Relaxed point defects in BiSbTe3 (P2/m)

Each is one defect in a periodic cell, named by the atoms that it adds and removes. Nearby atoms may have rearranged, and its site needn't be the most stable one. Unless it was free, the lattice is the bulk crystal's, which may come from another functional.

One Te vacancy (Bi10Sb10Te29, charge +2), relaxed in r2SCAN+rVV10:
49
Lattice="-7.5209 8.6769 -0.0009 5.0204 4.3385 10.4198 2.5006 8.6769 -10.4189" pbc="T T T"
Sb 1.033 10.854 -8.536
Bi -2.603 13.028 -8.278
Te 0.058 8.707 -6.745
Te 0.074 12.972 -6.739
Te -3.819 15.249 -6.636
Te -1.179 6.526 -3.818
Te -1.184 10.84 -3.755
Te -1.219 15.195 -3.798
Te 2.449 8.752 -3.71
Te -5.105 13.003 -3.682
Te 2.441 12.989 -3.721
Bi -2.494 12.967 -2.062
Sb 1.174 15.159 -2.086
Bi -2.491 17.407 -2.078
Sb 1.198 6.474 -2.014
Bi -2.457 8.678 -2.047
Sb -6.271 10.817 -1.972
Sb 1.268 10.835 -1.973
Bi 5.023 12.994 -2.034
Te -0.014 4.361 -0.076
Te 0.014 8.663 0.007
Te -3.739 10.835 -0.034
Te 3.769 10.845 0.014
Te 0.003 13.049 0.007
Te -0.001 17.316 0.042
Te 0.006 21.66 -0.02
Te -3.772 6.515 0.075
Te 3.747 6.474 0.095
Te 3.792 15.236 0.059
Bi 2.607 4.477 1.927
Bi -4.924 8.541 1.875
Sb -1.151 6.501 2.025
Sb -1.233 10.841 1.987
Sb 6.274 10.872 2.024
Sb -1.198 15.223 2.044
Bi 2.505 8.739 2.083
Bi 2.418 12.997 2.067
Te -2.397 8.638 3.653
Te 5.116 8.687 3.723
Te -2.44 12.974 3.682
Te 1.264 6.495 3.781
Te 1.183 10.851 3.806
Te 1.198 15.167 3.829
Te 3.84 6.45 6.598
Te -3.714 10.855 6.65
Te -0.094 8.692 6.706
Te -0.082 12.996 6.748
Bi 2.589 8.611 8.217
Sb -1.268 10.857 8.447

One Te vacancy (Bi10Sb10Te29, charge -2), relaxed in r2SCAN+rVV10:
49
Lattice="-7.5209 8.6769 -0.0009 5.0204 4.3385 10.4198 2.5006 8.6769 -10.4189" pbc="T T T"
Bi -2.485 13.13 -8.383
Sb 1.423 10.807 -8.241
Te 0.092 8.7 -6.732
Te 0.1 12.984 -6.724
Te -3.801 15.32 -6.671
Te -1.23 6.489 -3.774
Te -1.217 10.817 -3.803
Te -1.23 15.187 -3.769
Te 2.45 8.745 -3.727
Te -5.133 13.015 -3.715
Te 2.464 12.971 -3.748
Te -1.251 19.497 -3.738
Bi -2.508 8.634 -2.096
Sb -6.348 10.843 -2.057
Bi -2.439 13.028 -2.103
Sb 1.249 6.45 -1.981
Sb 1.309 10.825 -2.037
Bi 5.051 12.995 -2.025
Bi -2.53 17.26 -1.969
Sb 1.407 15.199 -1.942
Te 0.012 4.329 -0.083
Te -3.785 6.534 -0.014
Te -0.007 8.656 -0.027
Te -3.763 10.835 -0.038
Te 3.733 10.826 -0.001
Te -0.02 13.027 -0.017
Te -3.793 15.129 -0.009
Te 3.765 15.191 -0.004
Te 0.019 17.357 -0.03
Sb -1.233 15.216 1.943
Sb -1.239 6.477 1.972
Bi 2.479 8.578 2.029
Sb -1.204 10.831 1.95
Sb 6.338 10.916 2.019
Bi 2.489 13.036 2.018
Bi 2.52 3.949 2.183
Bi -5.131 9.279 2.237
Te -2.449 8.663 3.634
Te -2.402 12.985 3.637
Te 5.094 8.672 3.672
Te 1.21 10.817 3.73
Te 1.201 15.213 3.719
Te 1.2 6.376 3.768
Te 3.773 6.496 6.632
Te -0.104 8.685 6.703
Te -0.099 13.01 6.691
Sb -1.306 10.84 8.406
Bi 2.488 8.714 8.476
Te -2.48 13.01 10.396

One Bi vacancy (Bi9Sb10Te30, charge -3), relaxed in r2SCAN+rVV10:
49
Lattice="-7.5209 8.6769 -0.0009 5.0204 4.3385 10.4198 2.5006 8.6769 -10.4189" pbc="T T T"
Sb 1.369 10.884 -8.335
Bi -2.551 13.133 -8.348
Te -3.769 15.289 -6.764
Te 0.114 8.688 -6.723
Te 3.725 10.808 -6.67
Te 0.053 13.046 -6.715
Te -1.238 10.837 -3.76
Te -1.21 15.169 -3.751
Te -1.214 6.506 -3.75
Te 2.429 8.68 -3.714
Te -5.116 13.008 -3.699
Te 2.422 13.018 -3.691
Bi -2.479 17.296 -2.054
Sb 1.223 6.482 -2
Bi -2.523 8.683 -1.997
Sb -6.319 10.857 -1.991
Sb 1.282 10.862 -2.001
Bi -2.547 12.914 -1.953
Sb 1.265 15.132 -2.001
Bi 5.136 13.027 -1.944
Te 0.027 4.329 -0.031
Te -3.81 6.549 -0.016
Te -7.476 8.668 0.01
Te 0.004 8.664 -0.011
Te -3.771 10.806 0.007
Te 3.737 10.835 -0.025
Te 0.026 13.028 -0.041
Te -3.759 15.177 -0.011
Te 3.76 15.188 -0.03
Te -0.011 17.355 0.013
Bi 2.519 8.691 2.026
Sb -1.31 10.77 2.016
Sb 6.421 10.888 2.026
Bi 2.526 13.027 1.999
Sb -1.247 15.178 1.978
Bi 2.429 4.248 2.099
Sb -1.287 6.624 2.053
Te -2.505 8.697 3.583
Te 1.208 6.522 3.749
Te 5.099 8.628 3.68
Te 1.252 10.861 3.737
Te -2.438 12.946 3.687
Te 1.206 15.178 3.732
Te -3.711 10.834 6.649
Te 3.815 6.5 6.68
Te -0.06 8.703 6.71
Te -0.073 13.017 6.721
Sb -1.254 10.843 8.421
Bi 2.433 8.747 8.478

One Sb vacancy (Bi10Sb9Te30, charge -3), relaxed in r2SCAN+rVV10:
49
Lattice="-7.5209 8.6769 -0.0009 5.0204 4.3385 10.4198 2.5006 8.6769 -10.4189" pbc="T T T"
Te 2.502 8.685 -10.406
Sb 1.24 10.902 -8.396
Bi -2.548 13.064 -8.361
Te 0.086 8.664 -6.707
Te 0.066 12.984 -6.726
Te 3.703 10.866 -6.618
Te -3.76 15.184 -6.61
Te -1.194 6.534 -3.77
Te -1.262 10.808 -3.806
Te -1.173 15.157 -3.776
Te 2.417 8.662 -3.669
Te -5.101 12.999 -3.68
Te 2.39 13.026 -3.627
Sb 1.331 6.571 -2.082
Bi -2.432 8.737 -2.084
Bi -2.439 12.887 -2.115
Bi 4.908 13.003 -2.056
Sb 1.282 15.1 -2.057
Bi -2.576 17.299 -2.097
Sb -6.301 10.827 -1.964
Te -0.011 4.331 0.036
Te -3.778 6.51 0.032
Te 3.744 6.493 -0.004
Te -0.005 8.682 0.029
Te 3.801 10.847 0.045
Te -3.751 10.851 0.005
Te 0.03 12.996 0.019
Te 3.775 15.189 0
Te -0.022 17.354 0.043
Sb -1.196 6.605 1.913
Sb -1.199 10.839 1.935
Sb 6.205 10.818 1.936
Sb -1.165 15.103 1.901
Bi 2.512 4.356 2.045
Bi 2.546 8.664 2.029
Bi 2.516 13.026 2.046
Bi -5.07 8.664 2.057
Te -2.395 8.68 3.67
Te 5.1 8.685 3.684
Te -2.408 12.988 3.674
Te 1.234 6.529 3.754
Te 1.209 10.845 3.751
Te 1.155 15.163 3.753
Te 3.816 6.524 6.681
Te -3.754 10.828 6.663
Te -0.076 8.722 6.76
Te -0.13 13.001 6.78
Bi 2.545 8.697 8.408
Sb -1.308 10.836 8.476

One interstitial Te atom (Bi10Sb10Te31, charge -2), loosely relaxed in r2SCAN+rVV10:
51
Lattice="-7.5209 8.6769 -0.0009 5.0204 4.3385 10.4198 2.5006 8.6769 -10.4189" pbc="T T T"
Bi -2.485 13.101 -8.522
Sb 1.625 10.713 -8.27
Te 0.145 8.687 -6.791
Te -0.033 13.13 -6.824
Te -4.043 14.84 -6.629
Bi -2.621 17.493 -6.081
Te 3.331 11.525 -6.017
Te -1.165 6.495 -3.857
Te -1.241 10.837 -3.938
Te -1.112 15.41 -3.83
Te 2.409 8.69 -3.71
Te -5.201 12.878 -3.691
Te 2.1 13.264 -3.727
Bi -2.474 13.032 -2.252
Bi 4.903 13.046 -2.22
Bi -2.478 8.707 -2.146
Sb 1.173 10.948 -2.058
Sb 1.213 6.436 -2.011
Sb -6.331 10.77 -1.996
Sb 1.309 15.387 -1.959
Bi -2.528 17.328 -2.012
Te -3.459 11.022 -0.325
Te 7.142 12.758 -0.32
Te 0.058 4.375 -0.057
Te -3.815 6.637 -0.062
Te 0.015 8.675 -0.145
Te 3.66 10.9 -0.121
Te 0.044 13.092 -0.133
Te -3.755 15.118 -0.066
Te 3.807 15.226 -0.099
Te -0.07 17.408 0.011
Te -5.644 9.585 1.614
Sb -1.161 10.889 1.838
Sb -1.265 6.492 1.918
Bi 2.475 8.66 1.903
Sb 6.21 10.768 1.875
Bi 2.539 13.08 1.923
Sb -1.265 15.194 1.949
Bi 2.456 4.046 2.063
Te 1.235 6.515 3.598
Te 5.003 8.576 3.631
Te -2.132 8.727 3.623
Te -2.397 12.916 3.599
Te 1.232 15.209 3.646
Te 1.287 10.896 3.651
Te 3.847 6.541 6.643
Te -3.684 10.859 6.608
Te 0.076 8.701 6.673
Te -0.111 13.025 6.681
Bi 2.503 8.803 8.432
Sb -1.266 10.851 8.391

One interstitial Te atom (Bi10Sb10Te31, charge -1, atomic moments summing to 0.6 μB), relaxed in r2SCAN+rVV10:
51
Lattice="-7.5209 8.6769 -0.0009 5.0204 4.3385 10.4198 2.5006 8.6769 -10.4189" pbc="T T T"
Bi -2.487 13.07 -8.514
Sb 1.509 10.854 -8.163
Te 0.159 8.663 -6.775
Te -0.056 13.212 -6.76
Te -4.067 14.696 -6.562
Te 3.561 11.514 -6.162
Bi -2.62 17.302 -6.089
Te -1.223 10.86 -3.885
Te -1.181 6.527 -3.827
Te 2.181 13.15 -3.802
Te -1.121 15.348 -3.799
Te 2.443 8.683 -3.726
Te -5.196 12.875 -3.659
Bi 4.883 13.091 -2.255
Bi -2.496 8.713 -2.119
Sb 1.186 10.91 -2.057
Bi -2.499 12.984 -2.119
Sb 1.2 6.437 -2.006
Sb -6.349 10.766 -1.995
Sb 1.337 15.364 -2.029
Bi -2.486 17.362 -2.047
Te 7.199 12.656 -0.37
Te -3.569 10.985 -0.196
Te 0.046 4.377 -0.052
Te -3.839 6.642 -0.056
Te 0.004 8.701 -0.124
Te 3.726 10.897 -0.105
Te 0.063 13.082 -0.132
Te 3.852 15.206 -0.096
Te -3.743 15.181 -0.046
Te -0.018 17.368 -0.04
Te -6.007 9.405 1.642
Sb -1.188 10.943 1.809
Sb -1.307 6.523 1.89
Bi 2.479 8.744 1.901
Sb 6.224 10.741 1.907
Bi 2.56 13.059 1.931
Bi 2.522 4.38 1.985
Sb -1.23 15.218 1.963
Te 1.225 6.573 3.599
Te 5.004 8.592 3.642
Te -2.179 8.756 3.573
Te -2.384 12.987 3.602
Te 1.271 10.922 3.659
Te 1.268 15.177 3.654
Te 3.841 6.563 6.629
Te 0.1 8.657 6.604
Te -3.69 10.864 6.568
Te -0.101 13.05 6.663
Sb -1.237 10.824 8.32
Bi 2.492 8.806 8.425

One interstitial Bi atom (Bi11Sb10Te30, charge +5), loosely relaxed in r2SCAN+rVV10:
51
Lattice="-7.5209 8.6769 -0.0009 5.0204 4.3385 10.4198 2.5006 8.6769 -10.4189" pbc="T T T"
Sb 1.174 10.785 -8.619
Bi -2.618 13.066 -8.307
Te 0.095 8.692 -6.761
Te 0.109 12.813 -6.786
Te -4.017 15.113 -6.617
Te -1.221 6.521 -3.857
Te 2.436 8.732 -3.766
Te -1.247 10.843 -3.822
Te -5.087 13.012 -3.787
Te 2.453 13.075 -3.767
Te -1.209 15.189 -3.834
Sb 1.272 6.475 -2.233
Sb 1.289 15.26 -2.219
Bi -2.502 8.663 -2.101
Sb -6.272 10.745 -2.107
Sb 1.222 10.841 -2.119
Bi -2.599 12.853 -2.022
Bi 4.911 13.167 -1.95
Bi -2.599 17.349 -1.938
Te -3.75 10.869 -0.067
Te 3.726 10.865 -0.068
Te -3.742 15.215 -0.063
Te 0.003 4.409 0.017
Te -3.721 6.519 0.013
Te 0.021 8.706 -0.025
Te 0.006 12.992 0.007
Te 3.734 15.202 0.001
Te 0.032 17.396 -0.028
Sb -0.947 10.834 1.559
Sb 6.184 10.851 1.912
Sb -1.202 15.321 1.932
Bi 2.467 4.513 2
Sb -1.235 6.286 1.987
Bi -5.215 8.446 2.035
Bi 2.519 8.694 2.011
Bi 2.511 13.067 2.123
Te 5.102 8.754 3.642
Te 1.32 2.206 3.718
Te 1.147 6.541 3.713
Te 1.177 10.831 3.689
Te 1.201 15.197 3.782
Te -2.614 13.667 3.965
Te -2.82 7.783 4.135
Bi -3.164 10.762 4.068
Te -0.065 13.015 6.641
Te 3.782 6.588 6.674
Te 0.005 8.722 6.662
Te -3.612 10.902 6.911
Bi 2.598 8.763 8.394
Sb -1.057 10.814 8.481
Te -2.431 13.003 10.346

One interstitial Bi atom (Bi11Sb10Te30, charge +3), relaxed in r2SCAN+rVV10:
51
Lattice="-7.5209 8.6769 -0.0009 5.0204 4.3385 10.4198 2.5006 8.6769 -10.4189" pbc="T T T"
Sb 1.159 10.796 -8.51
Bi -2.425 13.015 -8.326
Te -3.932 15.141 -6.78
Te 0.073 8.673 -6.741
Te 0.138 12.976 -6.724
Bi -2.499 17.35 -5.218
Te -1.166 6.496 -3.81
Te -1.225 10.882 -3.782
Te -5.135 13.02 -3.705
Te 2.369 13.049 -3.708
Te -1.131 15.174 -3.58
Te 2.42 8.738 -3.522
Bi -2.433 8.654 -2.095
Sb -6.284 10.778 -2.08
Bi 4.928 13.017 -2.103
Bi -2.592 12.975 -2.03
Sb 1.21 6.438 -1.944
Sb 1.13 10.945 -1.94
Sb 1.349 15.232 -1.919
Bi -2.477 17.425 -1.656
Te -3.67 6.433 -0.051
Te 7.437 13.013 -0.062
Te 0.049 4.314 -0.034
Te 3.761 6.512 0.03
Te 0.002 8.675 -0.007
Te -3.754 10.842 -0.042
Te 3.673 10.916 0.037
Te -0.038 13.037 0.025
Te 3.764 15.184 -0.007
Te 0.092 17.354 0.049
Bi -5.04 8.606 1.641
Sb -1.127 6.4 1.923
Sb -1.202 10.924 1.93
Sb 6.132 10.886 1.906
Bi 2.598 4.376 2.02
Bi 2.436 8.698 2.083
Bi 2.415 13.066 2.134
Sb -1.231 15.252 2.065
Te -2.413 8.614 3.507
Te 1.137 2.175 3.572
Te 5.073 8.712 3.685
Te -2.379 13.014 3.695
Te 1.234 6.469 3.765
Te 1.168 10.855 3.8
Te 1.215 15.249 3.823
Te 3.812 6.444 6.584
Te -0.068 8.678 6.731
Te -0.052 12.978 6.719
Te -3.587 10.888 6.765
Bi 2.614 8.625 8.275
Sb -1.111 10.804 8.497

One interstitial Sb atom (Bi10Sb11Te30, charge +5), loosely relaxed in r2SCAN+rVV10:
51
Lattice="-7.5209 8.6769 -0.0009 5.0204 4.3385 10.4198 2.5006 8.6769 -10.4189" pbc="T T T"
Sb 1.164 10.795 -8.618
Bi -2.618 13.054 -8.313
Te 0.101 8.69 -6.766
Te 0.104 12.833 -6.787
Te -4.001 15.108 -6.63
Te -1.22 6.524 -3.853
Te -1.223 15.158 -3.858
Te 2.43 8.725 -3.77
Te -1.239 10.841 -3.823
Te -5.083 13.006 -3.779
Te 2.45 13.062 -3.767
Sb 1.272 6.471 -2.227
Sb 1.276 15.25 -2.228
Bi -2.492 8.671 -2.097
Sb -6.263 10.764 -2.087
Sb 1.226 10.838 -2.109
Bi -2.59 12.846 -2.011
Bi 4.921 13.153 -1.963
Bi -2.597 17.329 -1.971
Te -3.748 10.866 -0.055
Te 3.738 10.856 -0.076
Te -3.739 15.224 -0.072
Te -0.005 4.414 0.026
Te -3.731 6.511 0.003
Te 0.02 8.707 -0.015
Te 0.007 12.983 0.011
Te 3.75 15.188 -0.015
Te 0.013 17.366 -0.017
Sb -0.978 10.834 1.571
Sb 6.189 10.842 1.912
Sb -1.205 15.305 1.943
Bi 2.454 4.521 1.978
Sb -1.24 6.321 1.993
Bi -5.203 8.452 2.039
Bi 2.521 8.705 2.023
Bi 2.509 13.046 2.111
Te 1.378 2.214 3.718
Te 1.143 6.545 3.711
Te 5.104 8.743 3.656
Te 1.176 10.835 3.698
Te 1.204 15.182 3.776
Te -2.665 13.635 4.021
Sb -3.199 10.812 4.065
Te -2.814 7.89 4.152
Te 3.804 6.595 6.676
Te 0.008 8.72 6.662
Te -0.065 13.022 6.656
Te -3.596 10.885 6.843
Bi 2.591 8.769 8.393
Sb -1.055 10.823 8.473
Te -2.434 12.998 10.357

One interstitial Sb atom (Bi10Sb11Te30, charge +3), relaxed in r2SCAN+rVV10:
51
Lattice="-7.5209 8.6769 -0.0009 5.0204 4.3385 10.4198 2.5006 8.6769 -10.4189" pbc="T T T"
Sb 1.162 10.797 -8.504
Bi -2.424 13.026 -8.318
Te 3.654 10.802 -6.837
Te -3.906 15.184 -6.769
Te 0.075 8.676 -6.738
Te 0.145 12.978 -6.719
Sb -2.496 17.349 -5.217
Te -1.163 6.499 -3.811
Te -1.219 10.888 -3.783
Te -5.136 13.022 -3.707
Te 2.362 13.046 -3.712
Te -1.148 15.224 -3.591
Te 2.467 8.739 -3.535
Bi -2.435 8.658 -2.095
Sb -6.289 10.78 -2.079
Bi 4.927 13.005 -2.111
Bi -2.59 12.985 -2.036
Sb 1.216 6.444 -1.947
Sb 1.137 10.935 -1.945
Sb 1.348 15.231 -1.926
Bi -2.479 17.423 -1.657
Te -3.672 6.433 -0.064
Te -3.753 10.852 -0.051
Te 7.43 13.014 -0.068
Te 0.047 4.33 -0.035
Te 3.759 6.503 0.04
Te 0.002 8.675 -0.007
Te -0.038 13.02 0.029
Te 3.764 15.183 -0.007
Te 3.676 10.917 0.052
Te 0.097 17.353 0.054
Bi -5.04 8.607 1.643
Sb -1.133 6.409 1.927
Sb -1.209 10.92 1.934
Sb 6.138 10.886 1.912
Bi 2.593 4.365 2.029
Bi 2.437 8.695 2.084
Bi 2.418 13.066 2.135
Sb -1.225 15.251 2.061
Te -2.464 8.61 3.518
Te 5.081 8.712 3.685
Te -2.378 13.013 3.695
Te 1.227 6.464 3.766
Te 1.165 10.853 3.8
Te 1.218 15.257 3.826
Te 3.809 6.438 6.582
Te -0.07 8.674 6.727
Te -0.058 12.979 6.719
Te -3.608 10.845 6.755
Bi 2.611 8.627 8.275
Sb -1.116 10.803 8.492

One interstitial Sb atom (Bi10Sb11Te30, charge +4, atomic moments summing to 0.6 μB), relaxed in r2SCAN+rVV10:
51
Lattice="-7.5209 8.6769 -0.0009 5.0204 4.3385 10.4198 2.5006 8.6769 -10.4189" pbc="T T T"
Sb 1.154 10.794 -8.587
Bi -2.58 13.083 -8.299
Te 0.118 12.919 -6.809
Te 0.085 8.698 -6.74
Te -3.943 15.167 -6.644
Te -1.232 6.52 -3.839
Te -1.228 10.864 -3.8
Te -5.09 13.016 -3.753
Te 2.408 13.072 -3.762
Te -1.29 15.118 -3.758
Te 2.417 8.704 -3.749
Te -1.157 19.539 -3.51
Sb 1.247 6.447 -2.19
Sb 1.204 15.229 -2.176
Bi -2.496 8.695 -2.082
Sb -6.257 10.781 -2.063
Sb 1.245 10.847 -2.103
Bi -2.541 12.931 -2
Bi -2.587 17.245 -1.955
Bi 4.902 13.169 -1.935
Te 0.024 4.312 -0.034
Te -3.716 6.481 -0.014
Te 3.75 6.521 -0.023
Te 0.016 8.725 0.009
Te -3.775 10.813 0.007
Te 3.736 10.87 -0.045
Te -0.03 12.981 0.042
Te 3.708 15.216 -0.014
Te 0.014 17.407 -0.025
Sb -1.018 10.822 1.633
Sb -1.155 6.344 1.868
Bi -5.114 8.491 1.936
Sb 6.222 10.882 1.945
Sb -1.169 15.349 1.918
Bi 2.479 4.458 2.003
Bi 2.539 8.727 2.051
Bi 2.523 13.034 2.089
Te 1.247 2.171 3.69
Te 1.168 6.532 3.711
Te 5.128 8.756 3.663
Te 1.178 10.849 3.713
Te 1.21 15.2 3.767
Te -2.638 8.011 3.871
Te -2.537 13.562 3.905
Sb -3.3 10.78 4.127
Te 3.805 6.553 6.652
Te -0.067 8.685 6.663
Te -0.058 13.024 6.653
Bi 2.577 8.697 8.34
Sb -1.068 10.832 8.462
Te -2.487 13.003 10.336

One interstitial Sb atom (Bi10Sb11Te30, charge +2, atomic moments summing to 0.6 μB), relaxed in r2SCAN+rVV10:
51
Lattice="-7.5209 8.6769 -0.0009 5.0204 4.3385 10.4198 2.5006 8.6769 -10.4189" pbc="T T T"
Sb 1.176 10.831 -8.523
Bi -2.42 13.02 -8.344
Te 3.651 10.802 -6.833
Te 0.062 8.665 -6.722
Te 0.14 13.018 -6.718
Te -3.896 15.167 -6.747
Sb -2.501 17.353 -5.214
Te -1.154 6.501 -3.804
Te -1.228 10.888 -3.79
Te -5.13 13.035 -3.704
Te 2.37 13.005 -3.711
Te -1.144 15.229 -3.596
Te 2.438 8.722 -3.523
Bi -2.439 8.656 -2.099
Bi 4.926 13.009 -2.084
Sb 1.196 6.445 -1.954
Sb -6.297 10.797 -2.048
Sb 1.136 10.91 -1.966
Bi -2.585 12.991 -2.028
Sb 1.333 15.196 -1.906
Bi -2.482 17.427 -1.677
Te -3.675 6.442 -0.062
Te 7.439 13.029 -0.055
Te 0.02 4.287 -0.029
Te 3.758 6.506 0.034
Te 0.002 8.675 -0.007
Te -3.752 10.848 -0.048
Te 3.678 10.908 0.049
Te -0.011 13.062 0.017
Te 3.763 15.183 -0.006
Te 0.09 17.34 0.042
Bi -5.036 8.602 1.664
Sb -1.134 6.436 1.95
Sb -1.187 10.912 1.938
Sb 6.138 10.889 1.949
Bi 2.591 4.361 2.018
Sb -1.218 15.23 2.031
Bi 2.44 8.697 2.086
Bi 2.438 13.066 2.122
Te -2.435 8.631 3.508
Te 5.08 8.705 3.686
Te -2.387 12.996 3.692
Te 1.235 6.465 3.774
Te 1.158 10.851 3.794
Te 1.222 15.256 3.811
Te 3.803 6.435 6.596
Te -0.056 8.686 6.716
Te -3.617 10.864 6.732
Te -0.055 12.985 6.715
Bi 2.589 8.624 8.288
Sb -1.114 10.806 8.456

Te in place of one Sb atom (Bi20Sb19Te61, charge +1), relaxed in r2SCAN+rVV10:
100
Lattice="10.0215 4.3385 -10.4181 -2.5006 13.0154 10.4189 12.5413 4.3385 10.4207" pbc="T T T"
Te 7.581 4.346 -6.716
Te 11.202 6.521 -6.656
Te 6.352 6.498 -3.767
Te 13.866 6.507 -3.768
Te 9.953 4.333 -3.719
Te 9.949 8.655 -3.701
Bi 5.005 4.326 -2.04
Sb 16.292 6.512 -2.006
Bi 12.564 8.687 -2.038
Sb 8.76 10.872 -2.004
Te 8.765 6.504 -1.947
Te 3.761 2.167 -0.007
Te 7.527 4.344 -0.037
Te 3.759 6.507 -0.008
Te 11.255 6.508 -0.029
Te 7.528 8.676 -0.02
Te 15.034 8.678 0.005
Te 18.798 10.846 0.003
Te 11.288 10.853 0.021
Te 7.522 13.01 0.004
Te 15.039 13.017 0.005
Te 11.28 15.184 0.003
Te 7.519 17.35 0.003
Bi 2.489 4.337 2.027
Bi 10.012 4.328 2.046
Sb 6.267 6.504 2.012
Sb 13.802 6.504 2.024
Bi 2.488 8.669 2.035
Bi 10.011 8.679 2.047
Bi 17.542 8.688 2.031
Sb 13.795 10.845 2.003
Sb 6.27 10.856 2.022
Sb 21.317 10.853 2
Bi 10.018 13.019 2.036
Bi 17.538 13.016 2.041
Sb 6.272 15.198 1.998
Sb 13.802 15.174 1.997
Bi 10.004 17.354 2.031
Te 5.08 4.349 3.706
Te 5.08 8.682 3.708
Te 12.6 8.693 3.714
Te 5.078 13.019 3.705
Te 12.61 13.036 3.707
Te 20.127 13.03 3.706
Te 12.609 17.381 3.701
Te 1.174 6.499 3.777
Te 8.701 6.513 3.771
Te 16.21 6.511 3.76
Te 8.707 10.86 3.776
Te 16.245 10.856 3.784
Te 8.695 15.212 3.786
Te 16.227 15.198 3.768
Te 3.843 6.506 6.645
Te 11.351 6.496 6.646
Te 3.834 10.83 6.645
Te 11.354 10.837 6.644
Te 3.827 15.167 6.642
Te 11.361 15.174 6.638
Te 7.457 4.333 6.708
Te -0.061 8.672 6.704
Te 7.454 8.66 6.707
Te 14.963 8.663 6.701
Te 7.458 12.993 6.701
Te 14.972 13.006 6.705
Te 18.877 15.186 6.654
Te 14.98 17.349 6.711
Bi 10.04 4.34 8.379
Sb 6.27 6.509 8.416
Sb 13.779 6.508 8.411
Bi 2.524 8.679 8.383
Bi 10.043 8.679 8.376
Sb 6.261 10.838 8.412
Sb 13.78 10.848 8.415
Sb -1.256 10.852 8.414
Bi 2.52 13.01 8.375
Bi 10.042 13.012 8.379
Bi 17.553 13.027 8.384
Sb 6.26 15.161 8.413
Sb 13.785 15.188 8.412
Bi 10.058 17.349 8.375
Bi 17.566 17.364 8.382
Te 12.539 8.676 10.416
Te 8.781 10.847 10.414
Te 5.021 13.019 10.405
Te 12.541 13.016 10.415
Te 8.776 15.187 10.408
Te 16.298 15.177 10.425
Te 12.535 17.356 10.414
Te 16.302 19.522 10.426
Sb 11.292 10.842 12.421
Bi 7.518 13.012 12.446
Sb 3.767 15.172 12.436
Sb 11.289 15.174 12.417
Bi 15.03 17.346 12.444
Te 10.102 13.024 14.123
Te 10.096 17.358 14.128
Te 6.205 15.188 14.189
Te 13.719 15.188 14.181
Te 8.854 15.179 17.068
Te 12.468 17.337 17.126

Te in place of one Bi atom (Bi19Sb20Te61, charge +1), relaxed in r2SCAN+rVV10:
100
Lattice="10.0215 4.3385 -10.4181 -2.5006 13.0154 10.4189 12.5413 4.3385 10.4207" pbc="T T T"
Te 7.578 4.341 -6.726
Te 11.242 6.451 -6.681
Te 6.331 6.482 -3.765
Te 13.865 6.499 -3.763
Te 9.953 4.324 -3.698
Te 9.969 8.63 -3.729
Bi 5.028 4.339 -2.037
Sb 8.774 6.505 -1.999
Sb 16.274 6.5 -2.002
Bi 12.546 8.664 -2.031
Sb 8.761 10.846 -2.011
Te 3.748 2.141 0.039
Te 7.513 4.333 0.012
Te 3.761 6.503 0.007
Te 11.276 6.506 0.003
Te 7.523 8.68 -0.006
Te 15.044 8.679 -0.006
Te 18.81 10.845 0.01
Te 11.278 10.851 -0.009
Te 7.518 13.003 -0.032
Te 11.271 15.203 0.025
Te 7.55 17.35 0.023
Bi 2.508 4.348 2.022
Bi 10.015 4.334 2.044
Sb 6.279 6.518 2.007
Sb 13.797 6.501 2.003
Bi 2.497 8.68 2.039
Bi 10.012 8.679 2.038
Bi 17.526 8.67 2.039
Sb 13.795 10.833 2.009
Sb 21.302 10.832 1.972
Sb 6.276 10.85 2.001
Bi 10.03 13.005 2.016
Bi 17.539 13.016 2.045
Sb 6.255 15.194 1.971
Sb 13.792 15.163 1.98
Te 10.019 17.357 1.995
Te 5.091 4.361 3.707
Te 5.088 8.699 3.711
Te 12.607 8.685 3.708
Te 5.095 13.036 3.704
Te 12.605 13.014 3.701
Te 20.137 13.009 3.709
Te 8.754 15.269 3.717
Te 12.515 17.362 3.674
Te 1.183 6.515 3.774
Te 8.71 6.523 3.773
Te 16.22 6.509 3.77
Te 16.221 10.848 3.77
Te 8.703 10.868 3.768
Te 16.212 15.199 3.773
Te 11.365 6.501 6.65
Te 3.842 10.84 6.642
Te 11.359 10.837 6.649
Te 18.878 15.163 6.636
Te 7.466 4.331 6.71
Te 3.838 6.5 6.652
Te -0.063 8.663 6.701
Te 7.458 8.67 6.708
Te 14.98 8.663 6.71
Te 7.472 13.031 6.694
Te 14.975 13 6.71
Te 3.839 15.175 6.65
Te 11.36 15.169 6.656
Te 14.952 17.342 6.693
Bi 10.046 4.339 8.377
Sb 6.268 6.508 8.409
Sb 13.79 6.517 8.4
Bi 2.527 8.679 8.376
Bi 10.049 8.686 8.383
Sb -1.251 10.845 8.398
Sb 13.784 10.848 8.417
Sb 6.273 10.853 8.407
Bi 2.535 13.016 8.368
Bi 10.047 13.016 8.386
Bi 17.565 13.021 8.382
Sb 6.271 15.183 8.421
Sb 13.781 15.18 8.417
Bi 10.044 17.344 8.39
Bi 17.564 17.349 8.368
Te 5.024 8.694 10.414
Te 12.543 8.675 10.42
Te 8.779 10.843 10.422
Te 5.018 13.013 10.419
Te 12.543 13.011 10.423
Te 8.781 15.184 10.423
Te 16.304 15.183 10.415
Te 12.547 17.354 10.417
Te 16.315 19.519 10.417
Sb 11.3 10.844 12.425
Sb 3.775 15.202 12.403
Sb 11.296 15.18 12.424
Bi 7.513 13.012 12.457
Bi 15.037 17.351 12.456
Te 10.106 13.025 14.129
Te 10.109 17.365 14.128
Te 6.197 15.188 14.193
Te 13.725 15.197 14.191
Te 8.859 15.175 17.063
Te 12.481 17.345 17.122
